Relaxed structures from a DFT study of S substituting for Si at the metastable form of the coincidence interface of Si-terminated NiSi2(111) with N-terminated TiN(111)

They can include metastable forms and reference structures, such as a clean host or a free molecule. Learned potentials proposed many of the starting structures, and made any amorphous part.

A periodic cell (N48Ni36SSi71Ti36), relaxed in r2SCAN with the first 45 atoms held:
192
Lattice="9.52 3.2978 0 -7.616 6.5957 0 -0.0978 -0.2688 24.8727" pbc="T T T"
Ti 0.23 1.734 19.207
Ti 2.212 3.739 19.192
Ti -0.53 4.455 19.18
Ti 3.134 1.023 19.334
Ti -2.58 2.3 19.33
Ti -3.425 4.989 19.309
Ti -6.394 5.539 19.324
Ti 4.136 5.991 19.331
Ti 1.374 6.605 19.339
Ti 7.956 2.834 19.395
Ti 5.018 3.283 19.395
Ti -1.523 7.114 19.366
N 4.733 1.567 20.428
N 1.815 2.122 20.371
N -0.968 2.896 20.363
N 6.617 3.94 20.432
N 1.079 4.915 20.362
N 0.097 7.712 20.428
N 0.018 0.171 20.532
N 3.673 4.339 20.528
N -1.768 5.422 20.497
N -3.869 3.402 20.581
N -4.79 5.954 20.581
N 2.978 7.175 20.591
Si -5.063 4.414 21.464
Si 0.92 1.249 21.676
Si -1.271 4.122 21.666
Si 2.285 4.577 21.665
Si 6.45 4.294 22.107
Si 0.495 7.688 22.103
Si -3.096 7.839 22.106
Ni -3.22 3.271 22.644
Ni -4.995 6.576 22.648
Ni 2.54 6.683 22.647
Ni 0.652 3.313 22.863
Ni 8.339 3.252 22.881
Ni 4.474 3.402 22.885
Ni -1.339 6.583 22.905
Si -1.232 2.18 23.397
Si 2.574 2.246 23.407
Si 0.606 5.511 23.41
Si 6.363 2.216 23.459
Si -3.17 5.428 23.485
Si 4.391 5.565 23.486
Si 2.633 8.836 23.491
Si -3.103 3.596 0.073
Si -4.94 6.881 0.074
Si 2.652 6.949 0.076
Si 0.748 3.62 0.197
Si 8.413 3.62 0.21
Si 4.518 3.663 0.214
Si -1.189 6.867 0.227
Ni -1.198 2.536 0.914
Ni 2.659 2.469 0.926
Ni 6.452 2.523 0.915
Ni 0.774 5.852 0.929
Ni -3.091 5.769 0.977
Ni 4.523 5.861 0.975
Ni 2.692 9.117 0.98
Si 0.73 1.433 1.678
Si -1.147 4.726 1.681
Si 2.639 4.702 1.671
Si 6.437 4.736 1.679
Si -3.062 7.99 1.694
Si 0.758 8.037 1.696
Si -4.974 4.722 1.764
Si 2.645 2.52 3.245
Si 6.447 2.545 3.248
Si -1.179 2.558 3.237
Si 0.746 5.862 3.248
Si -3.09 5.825 3.276
Si 4.535 5.861 3.273
Si 2.658 9.138 3.279
Ni 0.715 1.46 3.999
Ni 2.632 4.719 3.987
Ni -1.152 4.766 4.005
Ni 6.447 4.753 3.998
Ni -3.063 8.022 4.027
Ni 0.735 8.064 4.028
Ni -4.981 4.746 4.104
Si 0.729 3.647 4.8
Si 4.547 3.645 4.757
Si -3.053 3.654 4.793
Si 8.345 3.664 4.805
Si 2.621 6.923 4.795
Si -5 6.965 4.813
Si -1.154 6.956 4.818
Si 2.617 4.738 6.332
Si 6.452 4.776 6.331
Si 0.707 1.482 6.359
Si -5.001 4.771 6.407
Si -1.158 4.792 6.354
Si -3.078 8.066 6.36
Si 0.734 8.07 6.372
Ni 4.554 3.67 7.033
Ni -3.047 3.677 7.085
Ni 0.711 3.675 7.1
Ni 8.329 3.691 7.114
Ni 2.604 6.907 7.08
Ni -5.02 6.998 7.116
Ni -1.15 6.984 7.14
Si -3.088 5.929 7.845
Si 4.537 5.86 7.818
Si 2.624 2.631 7.937
Si 6.432 2.591 7.914
Si 2.613 9.109 7.911
Si -1.14 2.571 7.986
Si 0.705 5.834 7.99
Si 4.524 3.711 9.397
Si -3.033 3.898 9.397
Si 8.352 3.637 9.5
Si 2.538 6.809 9.483
Si -5.083 7.183 9.54
Si 0.634 3.708 9.564
Si -1.228 7.072 9.573
Ni 4.607 5.917 10.064
Ni -3.185 6.119 10.081
Ni 0.616 1.491 10.202
Ni 6.426 2.634 10.169
Ni 2.68 2.841 10.213
Ni 0.544 5.866 10.248
Ni 2.523 8.948 10.174
Ni -1.375 2.755 10.273
Si -4.939 4.818 10.53
S 6.374 4.775 10.86
Si 4.525 1.643 11.217
Si -1.478 5.063 11.257
Si 0.468 7.946 11.287
Si 2.24 3.842 12.196
Si 0.259 1.69 12.282
Si -6.319 5.551 12.324
Si 4.202 6.121 12.266
N 4.7 1.636 12.995
N 3.706 4.536 13.029
N -1.832 5.379 12.978
N 0.128 7.736 13.033
N 0.144 0.082 13.133
N 1.803 2.296 13.118
N 1.087 4.862 13.127
N 2.987 7.222 13.091
N -0.872 2.631 13.223
N -3.933 3.234 13.243
N -4.884 6.034 13.231
N 6.666 3.833 13.364
Ti 6.346 2.152 14.144
Ti -2.239 3.779 14.15
Ti -0.265 6.019 14.12
Ti -3.186 6.553 14.111
Ti 3.533 2.7 14.339
Ti 5.419 4.85 14.343
Ti -1.349 1.042 14.368
Ti 0.606 3.348 14.423
Ti 2.506 5.553 14.431
Ti 1.55 8.252 14.39
Ti 1.651 0.619 14.489
Ti -5.029 4.421 14.497
N -0.657 4.429 15.503
N -3.431 4.946 15.527
N -1.565 7.128 15.452
N 3.252 1.084 15.562
N 0.31 1.655 15.617
N -2.559 2.186 15.569
N 7.92 2.729 15.596
N 5.076 3.254 15.575
N 2.252 3.852 15.579
N -6.351 5.52 15.636
N 4.122 6.035 15.632
N 1.251 6.627 15.56
Ti -1.909 5.487 16.728
Ti 4.772 1.622 16.798
Ti 1.938 2.204 16.818
Ti -0.954 2.752 16.793
Ti -3.821 3.291 16.831
Ti 3.819 4.419 16.839
Ti 0.961 4.987 16.775
Ti -4.713 6.053 16.816
Ti 0.031 7.701 16.812
Ti 0.021 0.002 16.857
Ti 6.641 3.825 16.851
Ti 2.857 7.183 16.865
N 1.59 0.551 18.044
N 0.638 3.315 17.967
N -2.221 3.88 18.015
N 2.562 5.503 18.04
N -0.286 6.091 18.032
N -1.321 1.118 18.056
N 6.353 2.192 18.119
N 3.539 2.7 18.051
N -5.065 4.413 18.08
N 5.389 4.932 18.09
N -3.129 6.593 18.066
N 1.572 8.275 18.093

A periodic cell (N48Ni36SSi71Ti36), relaxed in r2SCAN with the first 45 atoms held:
192
Lattice="9.52 3.2978 0 -7.616 6.5957 0 -0.0978 -0.2688 24.8727" pbc="T T T"
Ti 0.23 1.734 19.207
Ti 2.212 3.739 19.192
Ti -0.53 4.455 19.18
Ti 3.134 1.023 19.334
Ti -2.58 2.3 19.33
Ti -3.425 4.989 19.309
Ti -6.394 5.539 19.324
Ti 4.136 5.991 19.331
Ti 1.374 6.605 19.339
Ti 7.956 2.834 19.395
Ti 5.018 3.283 19.395
Ti -1.523 7.114 19.366
N 4.733 1.567 20.428
N 1.815 2.122 20.371
N -0.968 2.896 20.363
N 6.617 3.94 20.432
N 1.079 4.915 20.362
N 0.097 7.712 20.428
N 0.018 0.171 20.532
N 3.673 4.339 20.528
N -1.768 5.422 20.497
N -3.869 3.402 20.581
N -4.79 5.954 20.581
N 2.978 7.175 20.591
Si -5.063 4.414 21.464
Si 0.92 1.249 21.676
Si -1.271 4.122 21.666
Si 2.285 4.577 21.665
Si 6.45 4.294 22.107
Si 0.495 7.688 22.103
Si -3.096 7.839 22.106
Ni -3.22 3.271 22.644
Ni -4.995 6.576 22.648
Ni 2.54 6.683 22.647
Ni 0.652 3.313 22.863
Ni 8.339 3.252 22.881
Ni 4.474 3.402 22.885
Ni -1.339 6.583 22.905
Si -1.232 2.18 23.397
Si 2.574 2.246 23.407
Si 0.606 5.511 23.41
Si 6.363 2.216 23.459
Si -3.17 5.428 23.485
Si 4.391 5.565 23.486
Si 2.633 8.836 23.491
Si -3.099 3.567 0.072
Si -4.935 6.852 0.075
Si 2.657 6.923 0.076
Si 0.753 3.588 0.196
Si 4.524 3.634 0.213
Si 8.42 3.585 0.211
Si -1.186 6.837 0.227
Ni 2.667 2.437 0.918
Ni -1.192 2.496 0.909
Ni 6.456 2.492 0.916
Ni 0.777 5.821 0.923
Ni -3.087 5.732 0.976
Ni 4.527 5.824 0.981
Ni 2.701 9.082 0.986
Si 0.74 1.398 1.677
Si -1.141 4.683 1.67
Si 2.64 4.664 1.67
Si 6.444 4.7 1.683
Si -3.056 7.952 1.688
Si 0.762 8.002 1.692
Si -4.966 4.681 1.771
Si -1.164 2.488 3.234
Si 2.661 2.462 3.24
Si 0.747 5.808 3.243
Si 6.449 2.494 3.25
Si -3.082 5.752 3.277
Si 4.539 5.797 3.282
Si 2.67 9.077 3.288
Ni 0.742 1.399 3.994
Ni -1.141 4.684 3.983
Ni 2.624 4.657 3.979
Ni 6.459 4.696 4.004
Ni -3.055 7.95 4.01
Ni 0.735 8.012 4.019
Ni -4.971 4.674 4.114
Si 4.552 3.576 4.741
Si -3.039 3.585 4.814
Si 0.736 3.574 4.817
Si 8.364 3.611 4.805
Si -4.98 6.892 4.818
Si -1.146 6.872 4.788
Si 2.619 6.857 4.789
Si 2.63 4.647 6.345
Si -1.138 4.676 6.337
Si 0.754 1.394 6.364
Si -4.982 4.654 6.432
Si 6.462 4.69 6.368
Si -3.055 7.969 6.363
Si 0.73 8.007 6.364
Ni 4.563 3.57 6.97
Ni -3.018 3.599 7.108
Ni 0.715 3.558 7.127
Ni 8.379 3.618 7.097
Ni -1.117 6.85 7.078
Ni 2.591 6.831 7.056
Ni -4.99 6.888 7.112
Si 4.542 5.746 7.835
Si 6.455 2.487 7.87
Si -3.055 5.818 7.854
Si 2.628 9.018 7.887
Si -1.159 2.469 8.049
Si 2.701 2.552 7.95
Si 0.727 5.728 7.979
Si 8.374 3.58 9.505
Si -3 3.679 9.487
Si 2.526 6.746 9.464
Si -1.169 6.891 9.476
Si -4.977 7.122 9.506
Si 0.67 3.578 9.554
Ni 6.529 2.422 10.138
Ni 4.558 5.908 10.077
Ni -3.134 5.966 10.088
Ni 2.545 8.895 10.149
Ni 0.746 1.41 10.23
Ni 2.778 2.801 10.258
Ni 0.59 5.724 10.263
Ni -1.353 2.525 10.409
S 4.771 3.716 10.366
Si -4.934 4.752 10.51
Si -1.443 4.964 11.292
Si 0.499 7.819 11.277
Si -2.986 8 11.267
Si 6.739 4.287 11.463
Si 2.193 3.892 12.213
Si 0.24 1.714 12.28
Si -6.323 5.581 12.3
Si 4.174 6.152 12.276
N 4.725 1.625 13.004
N 3.673 4.564 13.05
N -1.821 5.374 12.998
N 0.129 7.733 13.031
N 0.136 0.101 13.124
N 1.795 2.321 13.103
N 6.669 3.896 13.144
N 2.977 7.248 13.092
N -3.931 3.243 13.23
N 1.065 4.886 13.165
N -4.887 6.049 13.217
N -0.868 2.654 13.254
Ti -0.281 6.04 14.125
Ti -3.182 6.557 14.141
Ti 6.348 2.151 14.182
Ti -2.25 3.797 14.182
Ti 3.545 2.712 14.316
Ti -1.328 1.079 14.402
Ti 0.601 3.36 14.442
Ti 5.392 4.891 14.371
Ti 1.541 8.273 14.377
Ti 1.648 0.626 14.478
Ti -5.031 4.439 14.482
Ti 2.507 5.562 14.454
N -0.654 4.437 15.523
N -3.438 4.953 15.537
N -1.564 7.137 15.451
N 3.249 1.096 15.557
N 0.31 1.662 15.618
N -2.562 2.195 15.568
N 7.909 2.744 15.573
N 5.085 3.262 15.551
N 2.254 3.86 15.581
N -6.351 5.532 15.629
N 4.121 6.049 15.63
N 1.248 6.643 15.566
Ti -1.904 5.512 16.727
Ti 0.012 0.006 16.847
Ti 4.772 1.639 16.788
Ti 1.933 2.211 16.811
Ti -0.966 2.749 16.8
Ti -3.816 3.292 16.822
Ti 6.642 3.833 16.836
Ti 3.822 4.414 16.832
Ti 0.96 4.997 16.793
Ti -4.712 6.058 16.817
Ti 0.032 7.716 16.812
Ti 2.869 7.19 16.861
N 1.587 0.551 18.039
N 0.637 3.316 17.966
N -2.22 3.891 18.015
N 2.566 5.506 18.038
N -0.286 6.101 18.036
N -1.326 1.118 18.056
N 6.351 2.2 18.115
N 3.534 2.702 18.05
N -5.061 4.417 18.08
N 5.391 4.935 18.087
N -3.13 6.603 18.064
N 1.577 8.276 18.092

A periodic cell (N48Ni36SSi71Ti36), relaxed in r2SCAN with the first 45 atoms held:
192
Lattice="9.52 3.2978 0 -7.616 6.5957 0 -0.0978 -0.2688 24.8727" pbc="T T T"
Ti 0.23 1.734 19.207
Ti 2.212 3.739 19.192
Ti -0.53 4.455 19.18
Ti 3.134 1.023 19.334
Ti -2.58 2.3 19.33
Ti -3.425 4.989 19.309
Ti -6.394 5.539 19.324
Ti 4.136 5.991 19.331
Ti 1.374 6.605 19.339
Ti 7.956 2.834 19.395
Ti 5.018 3.283 19.395
Ti -1.523 7.114 19.366
N 4.733 1.567 20.428
N 1.815 2.122 20.371
N -0.968 2.896 20.363
N 6.617 3.94 20.432
N 1.079 4.915 20.362
N 0.097 7.712 20.428
N 0.018 0.171 20.532
N 3.673 4.339 20.528
N -1.768 5.422 20.497
N -3.869 3.402 20.581
N -4.79 5.954 20.581
N 2.978 7.175 20.591
Si -5.063 4.414 21.464
Si 0.92 1.249 21.676
Si -1.271 4.122 21.666
Si 2.285 4.577 21.665
Si 6.45 4.294 22.107
Si 0.495 7.688 22.103
Si -3.096 7.839 22.106
Ni -3.22 3.271 22.644
Ni -4.995 6.576 22.648
Ni 2.54 6.683 22.647
Ni 0.652 3.313 22.863
Ni 8.339 3.252 22.881
Ni 4.474 3.402 22.885
Ni -1.339 6.583 22.905
Si -1.232 2.18 23.397
Si 2.574 2.246 23.407
Si 0.606 5.511 23.41
Si 6.363 2.216 23.459
Si -3.17 5.428 23.485
Si 4.391 5.565 23.486
Si 2.633 8.836 23.491
Si -3.112 3.595 0.073
Si -4.948 6.886 0.075
Si 2.648 6.945 0.076
Si 0.731 3.627 0.195
Si 8.409 3.614 0.209
Si 4.517 3.663 0.217
Si -1.198 6.867 0.231
Ni -1.208 2.53 0.906
Ni 2.639 2.483 0.91
Ni 6.456 2.523 0.927
Ni 0.766 5.854 0.937
Ni -3.108 5.768 0.981
Ni 4.518 5.858 0.983
Ni 2.69 9.11 0.976
Si 0.721 1.429 1.662
Si -1.159 4.72 1.668
Si 2.632 4.707 1.682
Si 6.43 4.736 1.69
Si -3.079 8.002 1.665
Si 0.76 8.035 1.712
Si -4.986 4.716 1.78
Si 2.613 2.535 3.229
Si -1.197 2.55 3.229
Si 6.441 2.552 3.261
Si -3.114 5.828 3.28
Si 0.735 5.86 3.26
Si 4.524 5.862 3.288
Si 2.645 9.125 3.278
Ni 0.696 1.443 3.968
Ni 2.623 4.726 4.008
Ni -1.174 4.754 3.978
Ni 6.438 4.761 4.016
Ni -3.105 8.052 3.969
Ni -5.002 4.741 4.135
Ni 0.739 8.054 4.061
Si -1.2 6.957 4.743
Si 0.707 3.634 4.764
Si -3.063 3.66 4.828
Si 4.539 3.655 4.779
Si 8.333 3.661 4.822
Si -5.015 6.976 4.794
Si 2.614 6.914 4.874
Si 0.668 1.47 6.325
Si 4.487 1.502 6.3
Si -1.176 4.786 6.326
Si 2.615 4.745 6.36
Si -5.02 4.764 6.44
Si 6.458 4.795 6.36
Si 0.719 8.054 6.413
Ni 0.687 3.637 7.033
Ni -1.258 6.996 6.996
Ni -3.051 3.704 7.134
Ni 4.567 3.679 7.067
Ni 8.315 3.682 7.133
Ni -5.044 7.026 7.085
Ni 2.611 6.885 7.218
Si 6.436 2.577 7.905
Si 2.658 2.682 7.904
Si 0.587 5.833 7.926
Si -3.163 5.945 7.896
Si 2.6 9.153 7.918
Si 4.624 5.817 7.959
Si -1.164 2.565 8.09
Si -1.399 7.083 9.336
Si 0.747 3.662 9.388
Si -5.09 7.32 9.433
Si 4.701 3.701 9.539
Si -3.112 3.976 9.495
Si 3.193 7.133 9.53
Si 8.387 3.713 9.581
Ni -0.054 5.559 10.133
Ni -6.733 5.898 10.139
Ni 0.602 1.627 10.227
Ni 6.579 2.536 10.174
Ni 2.754 2.884 10.187
Ni 4.91 5.816 10.221
Ni -3.284 6.194 10.161
Ni -1.381 2.949 10.44
S 1.783 6.295 10.927
Si 4.591 1.686 11.236
Si 6.558 4.478 11.37
Si -1.782 5.105 11.433
Si 0.098 7.642 11.379
Si -4.974 5.776 11.511
Si 2.228 3.839 12.207
Si 0.225 1.647 12.309
Si 4.185 6.107 12.302
N 4.722 1.665 13.023
N 1.791 2.28 13.106
N 6.632 3.949 13.081
N 3.7 4.493 13.071
N -1.881 5.425 13.125
N 0.056 7.679 13.093
N 0.033 0.136 13.189
N -0.885 2.671 13.241
N 1.074 4.827 13.203
N -4.772 6.046 13.187
N 3.006 7.09 13.245
N -3.914 3.252 13.257
Ti 6.345 2.191 14.198
Ti -2.252 3.776 14.216
Ti -0.246 6.008 14.21
Ti -3.114 6.619 14.226
Ti 1.675 8.291 14.169
Ti 3.531 2.711 14.339
Ti 1.628 0.564 14.377
Ti -1.359 1.058 14.358
Ti 0.593 3.315 14.444
Ti -5.041 4.451 14.438
Ti 5.389 4.894 14.384
Ti 2.52 5.529 14.455
N 7.935 2.73 15.532
N -0.649 4.42 15.546
N 1.271 6.646 15.543
N -1.547 7.146 15.489
N 3.223 1.088 15.555
N 0.315 1.643 15.613
N -2.564 2.193 15.582
N 5.087 3.257 15.562
N 2.252 3.828 15.606
N -3.442 4.949 15.56
N -6.352 5.52 15.583
N 4.134 6.04 15.648
Ti 0.01 -0.007 16.807
Ti 4.777 1.631 16.808
Ti 1.939 2.191 16.816
Ti -0.966 2.748 16.802
Ti -3.818 3.289 16.847
Ti 6.636 3.844 16.848
Ti 3.83 4.392 16.846
Ti 0.97 4.968 16.805
Ti -1.9 5.506 16.758
Ti -4.727 6.05 16.814
Ti 2.86 7.185 16.837
Ti 0.025 7.709 16.786
N 1.577 0.538 18.033
N 0.637 3.301 17.969
N -2.219 3.885 18.021
N 2.568 5.504 18.037
N -0.274 6.1 18.032
N -1.322 1.109 18.052
N 6.357 2.199 18.111
N 3.529 2.694 18.057
N -5.069 4.417 18.078
N 5.39 4.935 18.094
N -3.134 6.599 18.066
N 1.578 8.274 18.082

A periodic cell (N48Ni36Si72Ti36), relaxed in r2SCAN with the first 45 atoms held:
192
Lattice="9.52 3.2978 0 -7.616 6.5957 0 -0.0978 -0.2688 24.8727" pbc="T T T"
Ti 0.23 1.734 19.207
Ti 2.212 3.739 19.192
Ti -0.53 4.455 19.18
Ti 3.134 1.023 19.334
Ti -2.58 2.3 19.33
Ti -3.425 4.989 19.309
Ti -6.394 5.539 19.324
Ti 4.136 5.991 19.331
Ti 1.374 6.605 19.339
Ti 7.956 2.834 19.395
Ti 5.018 3.283 19.395
Ti -1.523 7.114 19.366
N 4.733 1.567 20.428
N 1.815 2.122 20.371
N -0.968 2.896 20.363
N 6.617 3.94 20.432
N 1.079 4.915 20.362
N 0.097 7.712 20.428
N 0.018 0.171 20.532
N 3.673 4.339 20.528
N -1.768 5.422 20.497
N -3.869 3.402 20.581
N -4.79 5.954 20.581
N 2.978 7.175 20.591
Si -5.063 4.414 21.464
Si 0.92 1.249 21.676
Si -1.271 4.122 21.666
Si 2.285 4.577 21.665
Si 6.45 4.294 22.107
Si 0.495 7.688 22.103
Si -3.096 7.839 22.106
Ni -3.22 3.271 22.644
Ni -4.995 6.576 22.648
Ni 2.54 6.683 22.647
Ni 0.652 3.313 22.863
Ni 8.339 3.252 22.881
Ni 4.474 3.402 22.885
Ni -1.339 6.583 22.905
Si -1.232 2.18 23.397
Si 2.574 2.246 23.407
Si 0.606 5.511 23.41
Si 6.363 2.216 23.459
Si -3.17 5.428 23.485
Si 4.391 5.565 23.486
Si 2.633 8.836 23.491
Si -3.1 3.566 0.076
Si -4.934 6.85 0.082
Si 2.659 6.922 0.08
Si 0.752 3.583 0.2
Si 4.526 3.626 0.218
Si 8.42 3.586 0.214
Si -1.177 6.833 0.23
Ni 2.664 2.433 0.93
Ni -1.195 2.497 0.916
Ni 6.464 2.486 0.922
Ni 0.787 5.812 0.931
Ni -3.079 5.731 0.979
Ni 4.528 5.817 0.984
Ni 2.696 9.083 0.993
Si 0.735 1.399 1.693
Si -1.134 4.682 1.684
Si 2.645 4.659 1.691
Si 6.445 4.693 1.69
Si -3.053 7.952 1.691
Si 0.765 7.99 1.71
Si -4.964 4.679 1.76
Si -1.17 2.485 3.244
Si 2.655 2.456 3.254
Si 6.464 2.482 3.261
Si -3.07 5.756 3.281
Si 0.761 5.789 3.256
Si 4.543 5.793 3.286
Si 2.664 9.073 3.296
Ni 0.726 1.398 4.025
Ni 2.641 4.646 4.018
Ni -1.132 4.681 4.003
Ni 6.457 4.684 4.016
Ni -3.049 7.958 4.015
Ni -4.965 4.677 4.094
Ni 0.744 7.977 4.051
Si -3.04 3.585 4.808
Si 4.563 3.566 4.78
Si 8.357 3.582 4.822
Si -4.979 6.89 4.804
Si -1.155 6.864 4.826
Si 2.649 6.855 4.819
Si 0.737 3.577 4.856
Si 0.719 1.396 6.39
Si -4.971 4.687 6.407
Si -1.143 4.678 6.364
Si 2.648 4.661 6.369
Si 6.473 4.68 6.356
Si -3.055 7.98 6.352
Si 0.753 7.965 6.398
Ni -3.032 3.591 7.092
Ni 4.581 3.578 7.057
Ni 8.354 3.57 7.124
Ni 2.674 6.843 7.109
Ni -4.983 6.918 7.085
Ni -1.178 6.862 7.133
Ni 0.724 3.591 7.196
Si 6.451 2.464 7.93
Si 2.687 2.557 7.932
Si 4.598 5.745 7.917
Si -3.107 5.785 7.949
Si -1.193 2.432 8.023
Si 0.764 5.81 7.952
Si 2.639 9.041 7.977
Si -3.078 3.615 9.435
Si -4.992 7.063 9.381
Si 4.625 3.508 9.508
Si 2.843 6.71 9.549
Si -1.261 6.775 9.536
Si 0.59 3.352 9.62
Si 8.314 3.464 9.579
Ni 6.443 2.3 10.165
Ni 2.711 2.669 10.215
Ni 4.747 5.622 10.159
Ni -3.306 5.869 10.249
Ni 2.487 8.778 10.221
Ni 0.758 1.204 10.347
Ni -1.429 2.294 10.342
Ni -1.166 4.672 10.373
Si 0.831 5.694 10.425
Si 4.572 1.536 11.27
Si 6.451 4.261 11.322
Si 0.536 7.927 11.323
Si -5.231 5.896 11.512
Si -2.775 4.482 11.947
Si 2.235 3.803 12.187
Si 4.144 6.084 12.217
Si 0.155 1.67 12.33
N 4.701 1.634 13.038
N -3.829 3.408 13.005
N 0.106 7.714 13.022
N 1.764 2.292 13.11
N 6.61 3.939 13.071
N 3.707 4.487 13.05
N 1.073 4.851 13.127
N 0.01 0.163 13.229
N -1.95 5.38 13.187
N -4.824 6.095 13.181
N 3.007 7.076 13.156
N -0.908 2.692 13.285
Ti -0.277 6.037 14.096
Ti 6.35 2.19 14.183
Ti -3.136 6.63 14.248
Ti 1.649 8.303 14.175
Ti 3.526 2.731 14.333
Ti 5.394 4.901 14.346
Ti 1.611 0.589 14.401
Ti -1.371 1.068 14.374
Ti 0.593 3.347 14.432
Ti -2.186 3.793 14.427
Ti -5.067 4.467 14.387
Ti 2.521 5.546 14.421
N 7.928 2.732 15.532
N 5.091 3.276 15.539
N 1.26 6.649 15.51
N -1.548 7.148 15.47
N 3.217 1.104 15.559
N 0.304 1.665 15.624
N -2.58 2.184 15.607
N 2.252 3.848 15.586
N -0.634 4.448 15.565
N -3.475 4.961 15.586
N -6.352 5.526 15.573
N 4.141 6.058 15.594
Ti 0.007 -0.01 16.809
Ti 4.77 1.648 16.801
Ti 1.94 2.211 16.817
Ti -0.969 2.744 16.82
Ti -3.84 3.291 16.846
Ti 6.635 3.856 16.842
Ti 3.827 4.416 16.819
Ti 0.954 4.976 16.785
Ti -1.902 5.524 16.77
Ti -4.732 6.054 16.814
Ti 2.872 7.191 16.812
Ti 0.027 7.709 16.777
N 1.577 0.545 18.031
N 0.638 3.312 17.971
N -2.226 3.889 18.023
N 2.564 5.508 18.026
N -0.277 6.106 18.034
N -1.322 1.106 18.057
N 6.359 2.201 18.104
N 3.53 2.707 18.052
N -5.075 4.418 18.076
N 5.385 4.938 18.092
N -3.138 6.612 18.066
N 1.58 8.272 18.076
